Relaxed structures from a DFT study of SiI3N(CH3)2 adsorbed on Si-terminated Mo5Si3(110)

They can include metastable forms and reference structures, such as a clean host or a free molecule. Learned potentials proposed many of the starting structures, and made any amorphous part.

A slab (C2H6I3Mo30NSi25), relaxed in rev-vdW-DF2 with the first 21 atoms held:
67
Lattice="10.0396 0 0 -0.743 10.012 0 0 0 27.5" pbc="T T F"
Si 9.141 0.834 6
Si 7.344 2.503 6
Si 5.547 4.172 6
Si 3.75 5.84 6
Si 1.953 7.509 6
Si 0.156 9.178 6
Mo 6.842 0.161 7.01
Mo 1.4 1.508 7.01
Mo 3.248 3.498 7.01
Mo 7.846 4.845 7.01
Mo -0.346 6.835 7.01
Mo 4.251 8.183 7.01
Si 4.121 0.834 7.129
Si 0.527 4.172 7.129
Si 6.973 7.509 7.129
Mo 8.93 2.409 8.058
Mo 5.758 2.597 8.058
Mo 5.335 5.746 8.058
Mo 2.164 5.935 8.058
Mo 1.741 9.083 8.058
Mo 8.61 9.272 8.058
Si 0.776 0.831 9.378
Si 7.462 0.826 9.392
Mo 3.232 1.66 9.404
Mo 1.408 3.353 9.427
Si 3.877 4.171 9.379
Si 7.214 4.174 9.377
Mo -0.357 4.991 9.428
Mo 7.857 6.688 9.412
Si 0.277 7.513 9.377
Si 3.633 7.515 9.395
Mo 6.084 8.335 9.444
Mo 5.006 0.014 9.452
Mo 8.94 2.417 10.722
Mo 5.763 2.568 10.737
Mo 5.33 5.767 10.741
Mo 2.153 5.92 10.725
Mo 1.77 9.082 10.735
Mo 8.584 9.277 10.739
Mo 1.401 1.515 11.726
Mo 3.236 3.492 11.725
Mo 7.854 4.862 11.72
Mo -0.362 6.824 11.719
Si 4.052 0.895 11.767
Si 0.527 4.168 11.844
Si 6.999 7.484 11.774
Mo 6.85 0.171 11.859
Mo 4.253 8.167 11.852
Si 5.54 4.16 12.737
Si 0.16 9.172 12.735
Si 9.172 0.859 12.791
Si 7.383 2.555 12.774
Si 3.725 5.806 12.793
Si 1.914 7.472 12.771
I 4.87 9.528 14.314
I 7.3 6.356 15.455
H 0.534 0.025 15.757
H 8.802 1.73 15.957
H -0.591 8.328 16.085
Si 6.557 8.58 16.16
N 7.84 9.679 16.344
C 9.262 9.358 16.414
H 7.207 1.264 16.599
C 8.285 1.062 16.668
H -0.405 9.473 17.448
H 8.614 1.306 17.693
I 5.036 8.541 18.142

A slab (C2H6I3Mo30NSi25), relaxed in rev-vdW-DF2 with the first 21 atoms held:
67
Lattice="10.0396 0 0 -0.743 10.012 0 0 0 27.5" pbc="T T F"
Si 9.141 0.834 6
Si 7.344 2.503 6
Si 5.547 4.172 6
Si 3.75 5.84 6
Si 1.953 7.509 6
Si 0.156 9.178 6
Mo 6.842 0.161 7.01
Mo 1.4 1.508 7.01
Mo 3.248 3.498 7.01
Mo 7.846 4.845 7.01
Mo -0.346 6.835 7.01
Mo 4.251 8.183 7.01
Si 4.121 0.834 7.129
Si 0.527 4.172 7.129
Si 6.973 7.509 7.129
Mo 8.93 2.409 8.058
Mo 5.758 2.597 8.058
Mo 5.335 5.746 8.058
Mo 2.164 5.935 8.058
Mo 1.741 9.083 8.058
Mo 8.61 9.272 8.058
Mo 5.003 0.017 9.427
Si 0.771 0.836 9.377
Si 7.471 0.833 9.378
Mo 3.239 1.655 9.428
Mo 1.411 3.35 9.412
Si 3.871 4.177 9.377
Si 7.228 4.178 9.391
Mo -0.362 4.996 9.444
Si 0.274 7.501 9.395
Si 3.627 7.506 9.379
Mo 6.083 8.335 9.404
Mo 7.856 6.687 9.452
Mo 8.922 2.434 10.738
Mo 5.751 2.587 10.721
Mo 5.365 5.744 10.737
Mo 2.143 5.939 10.741
Mo 1.755 9.095 10.725
Mo 8.613 9.243 10.735
Mo 6.835 0.159 11.726
Mo 1.41 1.525 11.719
Mo 3.232 3.488 11.72
Mo 4.257 8.196 11.725
Si 4.125 0.834 11.844
Si 0.554 4.147 11.774
Si 6.907 7.573 11.768
Mo 7.836 4.837 11.859
Mo -0.33 6.834 11.852
Si 9.148 0.831 12.734
Si 3.761 5.848 12.737
Si 7.322 2.471 12.791
Si 5.497 4.129 12.774
Si 1.985 7.536 12.793
Si 0.19 9.219 12.771
I 8.399 6.116 14.315
I 1.704 3.932 15.458
H 8.273 1.115 15.757
H 6.431 2.741 15.945
H -0.095 1.636 16.086
Si 9.465 4.498 16.157
N 8.469 3.133 16.33
C 8.902 1.741 16.412
C 7.053 3.32 16.649
H 6.764 4.378 16.566
H 8.814 1.368 17.448
H 6.835 2.986 17.679
I 9.381 6.007 18.146

A slab (C2H6I3Mo30NSi25), relaxed in rev-vdW-DF2 with the first 21 atoms held:
67
Lattice="10.0396 0 0 -0.743 10.012 0 0 0 27.5" pbc="T T F"
Si 9.141 0.834 6
Si 7.344 2.503 6
Si 5.547 4.172 6
Si 3.75 5.84 6
Si 1.953 7.509 6
Si 0.156 9.178 6
Mo 6.842 0.161 7.01
Mo 1.4 1.508 7.01
Mo 3.248 3.498 7.01
Mo 7.846 4.845 7.01
Mo -0.346 6.835 7.01
Mo 4.251 8.183 7.01
Si 4.121 0.834 7.129
Si 0.527 4.172 7.129
Si 6.973 7.509 7.129
Mo 8.93 2.409 8.058
Mo 5.758 2.597 8.058
Mo 5.335 5.746 8.058
Mo 2.164 5.935 8.058
Mo 1.741 9.083 8.058
Mo 8.61 9.272 8.058
Si 0.778 0.831 9.377
Si 7.461 0.825 9.39
Mo 3.233 1.661 9.404
Mo 1.407 3.354 9.427
Si 3.875 4.171 9.377
Si 7.213 4.174 9.375
Mo -0.357 4.992 9.428
Mo 7.856 6.689 9.418
Si 0.279 7.513 9.377
Si 3.633 7.514 9.392
Mo 6.085 8.334 9.45
Mo 5.006 0.013 9.453
Mo 8.936 2.418 10.715
Mo 5.764 2.567 10.735
Mo 5.33 5.768 10.738
Mo 2.154 5.922 10.723
Mo 1.769 9.083 10.738
Mo 8.586 9.275 10.737
Mo 1.404 1.516 11.725
Mo 3.235 3.492 11.723
Mo 7.852 4.859 11.718
Mo -0.359 6.826 11.722
Si 4.055 0.895 11.771
Si 0.525 4.171 11.844
Si 7.005 7.479 11.794
Mo 4.25 8.166 11.847
Mo 6.859 0.172 11.865
Si 5.539 4.156 12.73
Si 0.164 9.177 12.741
Si 9.179 0.864 12.775
Si 7.38 2.554 12.773
Si 3.724 5.806 12.794
Si 1.915 7.472 12.774
I 4.889 9.495 14.296
H 8.773 6.371 14.654
H 6.596 5.293 15.055
H 9.253 7.774 15.649
C 8.7 6.827 15.66
C 6.534 5.787 16.041
N 7.303 7.031 16.031
Si 6.528 8.527 16.235
H 5.476 5.972 16.27
H 9.178 6.145 16.386
I 8.885 0.34 16.586
H 6.942 5.098 16.802
I 4.867 8.406 18.076

A slab (C2H6I3Mo30NSi25), relaxed in rev-vdW-DF2 with the first 21 atoms held:
67
Lattice="10.0396 0 0 -0.743 10.012 0 0 0 27.5" pbc="T T F"
Si 9.141 0.834 6
Si 7.344 2.503 6
Si 5.547 4.172 6
Si 3.75 5.84 6
Si 1.953 7.509 6
Si 0.156 9.178 6
Mo 6.842 0.161 7.01
Mo 1.4 1.508 7.01
Mo 3.248 3.498 7.01
Mo 7.846 4.845 7.01
Mo -0.346 6.835 7.01
Mo 4.251 8.183 7.01
Si 4.121 0.834 7.129
Si 0.527 4.172 7.129
Si 6.973 7.509 7.129
Mo 8.93 2.409 8.058
Mo 5.758 2.597 8.058
Mo 5.335 5.746 8.058
Mo 2.164 5.935 8.058
Mo 1.741 9.083 8.058
Mo 8.61 9.272 8.058
Si 0.776 0.831 9.379
Si 7.463 0.827 9.395
Mo 3.232 1.66 9.404
Mo 1.409 3.354 9.427
Si 3.877 4.171 9.378
Si 7.216 4.173 9.377
Mo -0.355 4.993 9.428
Mo 7.857 6.688 9.411
Si 0.277 7.515 9.377
Si 3.633 7.515 9.392
Mo 6.083 8.334 9.444
Mo 5.005 0.013 9.452
Mo 8.943 2.421 10.726
Mo 5.761 2.569 10.735
Mo 5.328 5.771 10.739
Mo 2.157 5.924 10.721
Mo 1.77 9.082 10.737
Mo 8.588 9.276 10.741
Mo 1.405 1.52 11.725
Mo 3.241 3.496 11.726
Mo 7.856 4.862 11.719
Mo -0.363 6.825 11.72
Si 4.055 0.899 11.767
Si 0.531 4.171 11.844
Si 6.998 7.485 11.773
Mo 6.858 0.16 11.851
Mo 4.241 8.175 11.86
Si 5.553 4.168 12.735
Si 0.165 9.184 12.739
Si 9.172 0.861 12.794
Si 7.377 2.544 12.771
Si 3.727 5.808 12.791
Si 1.902 7.466 12.774
I 4.8 9.455 14.314
I 8.086 7.181 15.447
H 4.533 4.478 15.76
H 2.744 6.17 15.947
H 6.22 4.941 16.097
Si 5.832 7.818 16.16
N 4.794 6.485 16.346
C 5.181 5.079 16.42
H 3.133 7.785 16.594
C 3.384 6.717 16.662
H 5.077 4.704 17.454
H 3.151 6.376 17.686
I 5.802 9.338 18.142

A slab (C2H6I3Mo30NSi25), relaxed in rev-vdW-DF2 with the first 21 atoms held:
67
Lattice="10.0396 0 0 -0.743 10.012 0 0 0 27.5" pbc="T T F"
Si 9.141 0.834 6
Si 7.344 2.503 6
Si 5.547 4.172 6
Si 3.75 5.84 6
Si 1.953 7.509 6
Si 0.156 9.178 6
Mo 6.842 0.161 7.01
Mo 1.4 1.508 7.01
Mo 3.248 3.498 7.01
Mo 7.846 4.845 7.01
Mo -0.346 6.835 7.01
Mo 4.251 8.183 7.01
Si 4.121 0.834 7.129
Si 0.527 4.172 7.129
Si 6.973 7.509 7.129
Mo 8.93 2.409 8.058
Mo 5.758 2.597 8.058
Mo 5.335 5.746 8.058
Mo 2.164 5.935 8.058
Mo 1.741 9.083 8.058
Mo 8.61 9.272 8.058
Si 0.778 0.831 9.377
Si 7.461 0.825 9.39
Mo 3.233 1.661 9.404
Mo 1.407 3.354 9.427
Si 3.875 4.171 9.377
Si 7.213 4.174 9.375
Mo -0.357 4.992 9.428
Mo 7.856 6.689 9.418
Si 0.279 7.513 9.377
Si 3.633 7.514 9.392
Mo 6.085 8.334 9.45
Mo 5.006 0.013 9.453
Mo 8.936 2.418 10.715
Mo 5.764 2.567 10.735
Mo 5.33 5.768 10.738
Mo 2.154 5.922 10.723
Mo 1.769 9.083 10.738
Mo 8.586 9.275 10.737
Mo 1.404 1.516 11.725
Mo 3.235 3.492 11.723
Mo 7.852 4.859 11.718
Mo -0.358 6.826 11.722
Si 4.055 0.895 11.771
Si 0.525 4.171 11.844
Si 7.005 7.479 11.793
Mo 4.25 8.166 11.847
Mo 6.859 0.172 11.865
Si 5.539 4.157 12.73
Si 0.164 9.177 12.741
Si 9.179 0.864 12.775
Si 7.38 2.554 12.773
Si 3.724 5.806 12.794
Si 1.915 7.471 12.775
I 4.889 9.493 14.296
H 8.742 6.337 14.655
H 6.562 5.274 15.082
H 9.238 7.743 15.636
C 8.68 6.8 15.659
N 7.288 7.014 16.042
C 6.511 5.774 16.065
Si 6.525 8.518 16.238
H 5.457 5.967 16.303
H 9.161 6.12 16.384
I 8.897 0.319 16.579
H 6.923 5.088 16.826
I 4.865 8.419 18.081
